Relaxed structures from a DFT study of Hf on Mo's site at the 1/2⟨111⟩ 71° mixed dislocation in Mo (Im-3m)

They can include metastable forms and reference structures, such as a clean host or a free molecule. Learned potentials proposed many of the starting structures, and made any amorphous part.

The defect in the dipole's cell (HfMo608), relaxed in PBEsol with the first 423 atoms held:
609
Lattice="37.2058 0 -0.4518 1.2365 31.0146 0.4354 0 0 8.1315" pbc="T T T"
Mo 25.064 1.937 -0.149
Mo 32.927 1.933 -0.083
Mo 28.993 4.07 -0.117
Mo 36.82 4.25 -0.085
Mo 21.181 4.267 -0.144
Mo 25.13 6.333 -0.12
Mo 32.86 6.316 -0.112
Mo 17.371 6.608 -0.111
Mo 28.992 8.49 -0.117
Mo 36.648 8.634 -0.127
Mo 21.357 8.67 -0.1
Mo 32.789 10.741 -0.128
Mo 25.204 10.775 -0.101
Mo 21.506 13.174 -0.055
Mo 13.905 9.036 0.001
Mo 17.725 11.089 -0.047
Mo 14.124 13.567 0.037
Mo 17.855 15.637 0.018
Mo 10.41 11.468 0.111
Mo 10.399 15.875 0.106
Mo 6.924 9.01 0.228
Mo 6.688 13.537 0.182
Mo 2.95 15.581 0.2
Mo 22.271 30.952 0.219
Mo 3.434 6.584 0.337
Mo 3.089 11.046 0.273
Mo 3.693 2.279 0.429
Mo 7.634 4.643 0.438
Mo 38.205 30.953 0.424
Mo 7.77 0.3 0.521
Mo 15.705 0.194 0.643
Mo 11.747 2.535 0.604
Mo 19.779 2.158 0.719
Mo 15.888 4.507 0.737
Mo 11.963 6.821 0.708
Mo 27.685 1.873 0.775
Mo 35.569 2.031 0.842
Mo 31.592 4.093 0.797
Mo 23.794 4.17 0.767
Mo 27.705 6.286 0.785
Mo 35.445 6.386 0.794
Mo 19.969 6.503 0.786
Mo 31.546 8.502 0.784
Mo 23.896 8.584 0.795
Mo 16.336 8.886 0.841
Mo 27.727 10.72 0.792
Mo 35.31 10.815 0.764
Mo 20.198 10.967 0.831
Mo 23.987 13.062 0.827
Mo 16.582 13.432 0.902
Mo 20.321 15.509 0.894
Mo 5.072 28.987 0.946
Mo 9.275 9.206 1.041
Mo 12.848 11.391 0.952
Mo 9.16 13.642 1.036
Mo 12.898 15.846 0.98
Mo 16.654 17.957 0.961
Mo 9.136 18.08 1.014
Mo 20.443 20.052 0.958
Mo 5.331 20.204 1.024
Mo 12.914 20.298 0.997
Mo 16.745 22.435 0.993
Mo 9.094 22.517 1.004
Mo 20.672 24.516 1.003
Mo 5.196 24.632 0.994
Mo 12.935 24.733 1.003
Mo 16.847 26.849 1.021
Mo 9.049 26.926 0.991
Mo 12.955 29.146 1.013
Mo 5.542 11.198 1.137
Mo 5.418 15.718 1.07
Mo 20.862 28.861 1.069
Mo 24.936 30.825 1.146
Mo 6.079 6.699 1.244
Mo 1.978 8.735 1.219
Mo 1.771 13.242 1.159
Mo 2.253 4.361 1.279
Mo 2.436 0.066 1.365
Mo 6.379 2.417 1.367
Mo 10.411 0.344 1.469
Mo 10.405 4.759 1.465
Mo 18.37 0.067 1.57
Mo 22.428 2.039 1.639
Mo 14.434 2.425 1.569
Mo 30.302 1.872 1.702
Mo 26.396 4.1 1.68
Mo 34.199 4.157 1.712
Mo 18.549 4.379 1.656
Mo 30.28 6.28 1.691
Mo 22.553 6.41 1.687
Mo 14.726 6.717 1.691
Mo 26.442 8.519 1.693
Mo 34.1 8.553 1.686
Mo 18.83 8.77 1.719
Mo 30.258 10.707 1.687
Mo 22.694 10.862 1.719
Mo 15.277 11.234 1.798
Mo 19.039 13.299 1.776
Mo 19.135 17.845 1.843
Mo 11.562 9.219 1.891
Mo 11.65 13.653 1.893
Mo 7.902 15.827 1.942
Mo 15.384 15.757 1.855
Mo 11.649 18.09 1.903
Mo 15.437 20.244 1.889
Mo 7.852 20.278 1.916
Mo 19.283 22.349 1.888
Mo 11.648 22.529 1.905
Mo 7.78 24.703 1.9
Mo 15.511 24.686 1.909
Mo 3.821 26.769 1.873
Mo 19.46 26.752 1.932
Mo 11.648 26.949 1.905
Mo 7.714 29.086 1.871
Mo 15.577 29.082 1.937
Mo 7.973 11.368 1.982
Mo 4.231 13.387 2.03
Mo 0.83 6.478 2.149
Mo 4.482 8.855 2.097
Mo 0.609 10.919 2.105
Mo 1.02 2.149 2.216
Mo 4.919 4.491 2.198
Mo 8.834 6.815 2.218
Mo 5.109 0.192 2.293
Mo 9.07 2.532 2.331
Mo 13.05 0.301 2.416
Mo 17.114 2.289 2.507
Mo 13.177 4.653 2.495
Mo 25.064 1.937 2.562
Mo 32.927 1.933 2.628
Mo 28.993 4.07 2.593
Mo 36.82 4.25 2.625
Mo 21.181 4.267 2.567
Mo 25.13 6.333 2.59
Mo 32.86 6.316 2.599
Mo 17.371 6.608 2.6
Mo 28.992 8.49 2.594
Mo 36.648 8.634 2.584
Mo 21.357 8.67 2.61
Mo 32.789 10.741 2.583
Mo 25.204 10.775 2.61
Mo 13.905 9.036 2.712
Mo 17.725 11.089 2.663
Mo 21.506 13.174 2.656
Mo 14.124 13.567 2.748
Mo 17.855 15.637 2.729
Mo 2.414 28.87 2.735
Mo 10.41 11.467 2.822
Mo 10.399 15.875 2.816
Mo 6.629 18.014 2.839
Mo 14.158 18.044 2.789
Mo 17.947 20.157 2.78
Mo 10.383 20.311 2.812
Mo 6.541 22.465 2.813
Mo 14.199 22.5 2.805
Mo 18.088 24.609 2.811
Mo 10.36 24.739 2.807
Mo 6.441 26.862 2.786
Mo 14.244 26.919 2.819
Mo 10.339 29.147 2.796
Mo 6.924 9.01 2.939
Mo 6.688 13.537 2.893
Mo 2.95 15.581 2.911
Mo 18.212 28.98 2.86
Mo 22.271 30.952 2.93
Mo 3.434 6.584 3.047
Mo 3.089 11.046 2.983
Mo 3.693 2.279 3.139
Mo 7.634 4.643 3.148
Mo 38.205 30.953 3.135
Mo 7.77 0.3 3.232
Mo 11.747 2.535 3.315
Mo 15.705 0.194 3.353
Mo 19.779 2.158 3.43
Mo 15.888 4.507 3.448
Mo 11.963 6.821 3.419
Mo 27.685 1.873 3.485
Mo 31.592 4.093 3.508
Mo 23.794 4.17 3.477
Mo 27.705 6.286 3.495
Mo 35.445 6.386 3.505
Mo 19.969 6.503 3.497
Mo 31.546 8.502 3.495
Mo 23.896 8.584 3.505
Mo 27.727 10.72 3.502
Mo 35.31 10.815 3.475
Mo 20.198 10.967 3.542
Mo 23.987 13.062 3.537
Mo 35.569 2.031 3.553
Mo 16.336 8.886 3.552
Mo 16.582 13.432 3.612
Mo 20.321 15.509 3.605
Mo 12.848 11.391 3.662
Mo 9.16 13.642 3.746
Mo 12.898 15.846 3.691
Mo 16.654 17.957 3.672
Mo 9.136 18.08 3.725
Mo 20.443 20.052 3.668
Mo 5.331 20.204 3.735
Mo 12.914 20.298 3.707
Mo 16.745 22.435 3.704
Mo 9.094 22.517 3.714
Mo 20.672 24.516 3.713
Mo 5.196 24.632 3.704
Mo 12.935 24.733 3.714
Mo 16.847 26.849 3.732
Mo 9.049 26.926 3.701
Mo 5.072 28.987 3.657
Mo 12.955 29.146 3.724
Mo 9.274 9.205 3.752
Mo 5.542 11.198 3.848
Mo 5.418 15.718 3.78
Mo 20.862 28.861 3.78
Mo 1.978 8.735 3.929
Mo 1.771 13.242 3.869
Mo 24.936 30.825 3.857
Mo 2.253 4.361 3.99
Mo 6.079 6.699 3.954
Mo 2.436 0.066 4.075
Mo 6.379 2.417 4.078
Mo 10.411 0.344 4.179
Mo 10.405 4.759 4.176
Mo 18.37 0.067 4.28
Mo 22.428 2.039 4.349
Mo 14.434 2.425 4.279
Mo 30.302 1.872 4.413
Mo 26.396 4.1 4.39
Mo 34.199 4.157 4.423
Mo 18.549 4.379 4.367
Mo 30.28 6.28 4.402
Mo 22.553 6.41 4.398
Mo 14.726 6.717 4.402
Mo 26.442 8.519 4.404
Mo 34.1 8.553 4.396
Mo 18.83 8.77 4.429
Mo 30.258 10.707 4.397
Mo 22.694 10.862 4.429
Mo 15.277 11.234 4.509
Mo 19.039 13.299 4.487
Mo 11.562 9.219 4.602
Mo 11.65 13.653 4.603
Mo 15.384 15.757 4.565
Mo 19.135 17.845 4.553
Mo 11.649 18.09 4.613
Mo 15.437 20.244 4.6
Mo 7.852 20.278 4.627
Mo 19.283 22.349 4.599
Mo 11.648 22.529 4.616
Mo 7.78 24.703 4.61
Mo 15.511 24.686 4.619
Mo 3.821 26.769 4.584
Mo 19.46 26.752 4.642
Mo 11.648 26.949 4.616
Mo 7.714 29.086 4.581
Mo 15.577 29.082 4.647
Mo 7.973 11.368 4.693
Mo 4.231 13.387 4.741
Mo 7.902 15.827 4.653
Mo 4.482 8.855 4.808
Mo 0.609 10.919 4.816
Mo 1.02 2.149 4.926
Mo 4.919 4.491 4.909
Mo 0.83 6.478 4.86
Mo 8.834 6.815 4.928
Mo 5.109 0.192 5.004
Mo 9.07 2.532 5.041
Mo 13.05 0.301 5.126
Mo 17.114 2.289 5.218
Mo 13.177 4.653 5.205
Mo 25.064 1.937 5.272
Mo 32.927 1.933 5.338
Mo 28.993 4.07 5.304
Mo 36.82 4.25 5.336
Mo 21.181 4.267 5.277
Mo 25.13 6.333 5.301
Mo 32.86 6.316 5.309
Mo 17.371 6.608 5.31
Mo 28.992 8.49 5.304
Mo 36.648 8.634 5.294
Mo 21.357 8.67 5.321
Mo 32.788 10.741 5.293
Mo 25.204 10.775 5.32
Mo 13.905 9.036 5.422
Mo 17.725 11.089 5.374
Mo 21.506 13.174 5.366
Mo 17.855 15.637 5.439
Mo 2.414 28.87 5.445
Mo 10.41 11.467 5.532
Mo 14.124 13.567 5.459
Mo 10.399 15.875 5.527
Mo 14.158 18.044 5.5
Mo 17.947 20.157 5.49
Mo 10.383 20.311 5.522
Mo 6.541 22.465 5.524
Mo 14.199 22.5 5.516
Mo 18.088 24.609 5.522
Mo 10.36 24.739 5.518
Mo 6.441 26.862 5.497
Mo 14.244 26.919 5.529
Mo 10.339 29.147 5.507
Mo 6.924 9.01 5.649
Mo 6.688 13.537 5.603
Mo 2.95 15.581 5.621
Mo 6.629 18.014 5.55
Mo 18.212 28.98 5.57
Mo 22.271 30.952 5.64
Mo 3.089 11.046 5.694
Mo 3.693 2.279 5.85
Mo 3.434 6.584 5.758
Mo 38.205 30.953 5.845
Mo 7.77 0.3 5.942
Mo 7.634 4.642 5.859
Mo 11.747 2.535 6.025
Mo 15.705 0.194 6.064
Mo 19.779 2.158 6.14
Mo 11.963 6.821 6.129
Mo 27.685 1.873 6.196
Mo 31.592 4.093 6.218
Mo 23.794 4.17 6.188
Mo 15.888 4.507 6.158
Mo 27.705 6.286 6.206
Mo 35.445 6.386 6.215
Mo 19.969 6.503 6.207
Mo 31.546 8.502 6.205
Mo 23.896 8.584 6.216
Mo 27.727 10.72 6.213
Mo 35.31 10.815 6.185
Mo 23.987 13.062 6.248
Mo 35.569 2.031 6.263
Mo 16.336 8.886 6.262
Mo 20.198 10.967 6.252
Mo 16.582 13.432 6.323
Mo 20.321 15.509 6.315
Mo 12.848 11.39 6.373
Mo 12.898 15.846 6.401
Mo 16.654 17.957 6.382
Mo 9.136 18.08 6.435
Mo 20.443 20.052 6.379
Mo 5.331 20.204 6.445
Mo 12.914 20.298 6.418
Mo 16.745 22.435 6.415
Mo 9.094 22.517 6.425
Mo 20.672 24.516 6.424
Mo 5.196 24.632 6.415
Mo 12.935 24.733 6.424
Mo 16.847 26.849 6.442
Mo 9.049 26.926 6.412
Mo 5.072 28.987 6.367
Mo 12.955 29.146 6.434
Mo 9.274 9.206 6.463
Mo 9.16 13.642 6.457
Mo 5.418 15.718 6.491
Mo 20.862 28.861 6.49
Mo 1.978 8.735 6.64
Mo 5.542 11.198 6.558
Mo 1.771 13.242 6.58
Mo 24.936 30.826 6.567
Mo 2.253 4.361 6.7
Mo 6.079 6.699 6.665
Mo 2.436 0.066 6.786
Mo 6.379 2.417 6.789
Mo 10.411 0.344 6.89
Mo 10.405 4.758 6.887
Mo 18.37 0.067 6.991
Mo 14.434 2.425 6.99
Mo 30.302 1.872 7.124
Mo 22.428 2.039 7.06
Mo 26.396 4.1 7.101
Mo 34.199 4.157 7.134
Mo 18.549 4.379 7.078
Mo 30.28 6.28 7.113
Mo 22.553 6.41 7.109
Mo 14.726 6.717 7.113
Mo 26.442 8.519 7.115
Mo 34.1 8.553 7.107
Mo 18.83 8.77 7.14
Mo 30.258 10.707 7.108
Mo 22.694 10.862 7.14
Mo 15.277 11.234 7.22
Mo 19.039 13.299 7.198
Mo 11.562 9.219 7.313
Mo 11.65 13.653 7.314
Mo 15.384 15.757 7.276
Mo 19.135 17.845 7.264
Mo 11.649 18.09 7.324
Mo 15.437 20.244 7.311
Mo 7.852 20.278 7.338
Mo 19.283 22.349 7.31
Mo 11.648 22.529 7.327
Mo 7.78 24.703 7.321
Mo 15.511 24.686 7.33
Mo 3.821 26.769 7.295
Mo 11.648 26.949 7.327
Mo 7.714 29.086 7.292
Mo 7.973 11.368 7.404
Mo 7.902 15.827 7.364
Mo 19.46 26.752 7.353
Mo 15.577 29.082 7.358
Mo 4.482 8.855 7.519
Mo 0.609 10.919 7.527
Mo 4.231 13.387 7.452
Mo 1.02 2.149 7.637
Mo 4.919 4.491 7.62
Mo 0.83 6.478 7.571
Mo 8.834 6.815 7.639
Mo 5.109 0.192 7.715
Mo 13.05 0.301 7.837
Mo 9.07 2.532 7.752
Mo 17.114 2.289 7.929
Mo 13.177 4.653 7.916
Mo 14.158 18.044 8.211
Mo 17.947 20.157 8.201
Mo 10.383 20.311 8.233
Mo 6.541 22.465 8.235
Mo 14.199 22.5 8.227
Mo 18.088 24.609 8.233
Mo 10.36 24.739 8.229
Mo 6.441 26.862 8.208
Mo 14.244 26.919 8.24
Mo 2.414 28.87 8.156
Mo 10.339 29.147 8.218
Mo 6.629 18.014 8.261
Mo 18.212 28.98 8.281
Mo 36.503 13.11 -0.171
Mo 32.738 15.196 -0.155
Mo 28.992 12.926 -0.115
Mo 25.255 15.254 -0.068
Mo 21.599 17.717 0.011
Mo 25.348 19.768 -0.013
Mo 21.803 22.249 0.071
Mo 25.933 24.294 0.103
Mo 22.095 26.638 0.133
Mo 26.21 28.589 0.224
Mo 30.251 26.284 0.339
Mo 30.229 30.679 0.323
Mo 34.272 28.613 0.423
Mo 34.58 24.327 0.543
Mo 35.095 19.821 0.647
Mo 35.22 15.306 0.716
Hf 31.31 21.918 0.743
Mo 31.506 12.938 0.774
Mo 27.743 15.167 0.807
Mo 31.478 17.375 0.75
Mo 27.772 19.604 0.831
Mo 24.053 17.576 0.884
Mo 24.294 22.127 0.943
Mo 1.456 22.282 1.021
Mo 1.188 26.657 0.96
Mo 1.663 17.776 1.082
Mo 28.738 24.205 1.116
Mo 24.762 26.505 1.056
Mo 28.897 28.485 1.191
Mo 32.875 30.725 1.27
Mo 37.213 24.433 1.45
Mo 33.037 26.405 1.363
Mo 36.955 28.744 1.36
Mo 37.548 19.973 1.514
Mo 37.691 15.438 1.588
Mo 33.95 17.483 1.609
Mo 33.752 22.002 1.576
Mo 26.482 12.97 1.709
Mo 34.012 13.006 1.659
Mo 30.242 15.143 1.68
Mo 26.513 17.438 1.747
Mo 30.208 19.536 1.679
Mo 22.783 15.378 1.769
Mo 22.909 19.925 1.833
Mo 26.708 21.967 1.786
Mo 3.996 22.382 1.915
Mo 23.275 24.41 1.899
Mo 4.137 17.908 1.959
Mo 27.476 26.362 2.02
Mo 23.531 28.727 1.993
Mo 27.59 30.718 2.086
Mo 31.58 28.501 2.175
Mo 35.536 30.831 2.206
Mo 31.849 24.251 2.322
Mo 35.736 26.536 2.302
Mo 36.159 22.161 2.397
Mo 36.503 13.112 2.539
Mo 36.407 17.633 2.468
Mo 32.653 19.665 2.51
Mo 28.992 12.926 2.595
Mo 32.739 15.194 2.556
Mo 25.255 15.256 2.641
Mo 28.993 17.362 2.601
Mo 29.039 21.787 2.623
Mo 21.599 17.717 2.722
Mo 25.349 19.77 2.698
Mo 2.827 20.098 2.845
Mo 21.806 22.25 2.78
Mo 25.931 24.296 2.814
Mo 2.608 24.54 2.8
Mo 22.095 26.639 2.843
Mo 26.212 28.588 2.935
Mo 30.251 26.279 3.046
Mo 30.229 30.679 3.032
Mo 34.275 28.616 3.135
Mo 34.58 24.329 3.257
Mo 35.221 15.303 3.428
Mo 35.095 19.817 3.362
Mo 31.506 12.939 3.485
Mo 27.742 15.164 3.517
Mo 31.48 17.372 3.463
Mo 27.772 19.608 3.546
Mo 31.342 21.836 3.497
Mo 24.053 17.576 3.594
Mo 24.293 22.126 3.652
Mo 1.464 22.281 3.733
Mo 1.188 26.657 3.671
Mo 1.662 17.776 3.793
Mo 28.728 24.208 3.827
Mo 24.762 26.505 3.767
Mo 28.898 28.489 3.903
Mo 32.874 30.726 3.98
Mo 33.035 26.405 4.068
Mo 36.957 28.745 4.07
Mo 37.55 19.973 4.222
Mo 37.214 24.433 4.158
Mo 37.692 15.438 4.297
Mo 33.948 17.487 4.316
Mo 33.717 22.017 4.265
Mo 26.483 12.971 4.419
Mo 34.012 13.004 4.368
Mo 30.242 15.142 4.388
Mo 30.217 19.544 4.384
Mo 22.784 15.378 4.479
Mo 26.512 17.436 4.454
Mo 22.906 19.923 4.542
Mo 26.711 21.963 4.489
Mo 3.993 22.382 4.625
Mo 23.274 24.412 4.609
Mo 4.138 17.908 4.67
Mo 27.479 26.357 4.732
Mo 23.531 28.727 4.704
Mo 27.59 30.717 4.796
Mo 31.58 28.502 4.884
Mo 35.536 30.831 4.918
Mo 31.84 24.241 4.993
Mo 35.736 26.537 5.013
Mo 36.16 22.164 5.108
Mo 36.405 17.633 5.182
Mo 32.661 19.652 5.221
Mo 28.992 12.924 5.307
Mo 36.503 13.112 5.25
Mo 32.74 15.195 5.269
Mo 28.989 17.357 5.313
Mo 29.034 21.776 5.321
Mo 25.254 15.254 5.353
Mo 21.599 17.717 5.432
Mo 25.348 19.768 5.407
Mo 21.806 22.248 5.491
Mo 25.933 24.295 5.524
Mo 2.609 24.54 5.512
Mo 2.827 20.097 5.558
Mo 22.095 26.639 5.554
Mo 26.211 28.588 5.646
Mo 30.23 30.68 5.744
Mo 30.25 26.283 5.755
Mo 34.278 28.621 5.843
Mo 34.588 24.327 5.963
Mo 35.222 15.301 6.137
Mo 35.098 19.824 6.065
Mo 31.338 21.852 6.128
Mo 31.506 12.939 6.194
Mo 27.742 15.165 6.226
Mo 31.473 17.372 6.167
Mo 27.775 19.596 6.247
Mo 24.053 17.576 6.304
Mo 24.278 22.125 6.359
Mo 1.458 22.282 6.442
Mo 1.187 26.657 6.382
Mo 1.662 17.776 6.502
Mo 28.754 24.197 6.545
Mo 24.762 26.504 6.477
Mo 28.895 28.486 6.614
Mo 32.874 30.727 6.691
Mo 33.036 26.407 6.774
Mo 36.956 28.744 6.782
Mo 37.549 19.973 6.935
Mo 37.215 24.435 6.87
Mo 37.69 15.439 7.009
Mo 33.944 17.493 7.029
Mo 33.702 22.017 6.962
Mo 26.483 12.972 7.13
Mo 34.012 13.005 7.08
Mo 30.242 15.141 7.101
Mo 30.228 19.556 7.094
Mo 22.783 15.377 7.19
Mo 26.51 17.436 7.167
Mo 26.688 21.958 7.189
Mo 22.906 19.922 7.255
Mo 3.994 22.383 7.337
Mo 23.273 24.411 7.321
Mo 4.138 17.907 7.381
Mo 27.478 26.355 7.439
Mo 23.531 28.727 7.414
Mo 27.59 30.717 7.507
Mo 31.579 28.501 7.596
Mo 35.538 30.834 7.629
Mo 31.881 24.3 7.652
Mo 35.733 26.533 7.724
Mo 36.158 22.165 7.815
Mo 36.406 17.633 7.889
Mo 32.666 19.642 7.925
Mo 28.987 17.354 8.02
Mo 28.96 21.752 8.002
Mo 2.608 24.539 8.222
Mo 2.826 20.099 8.267
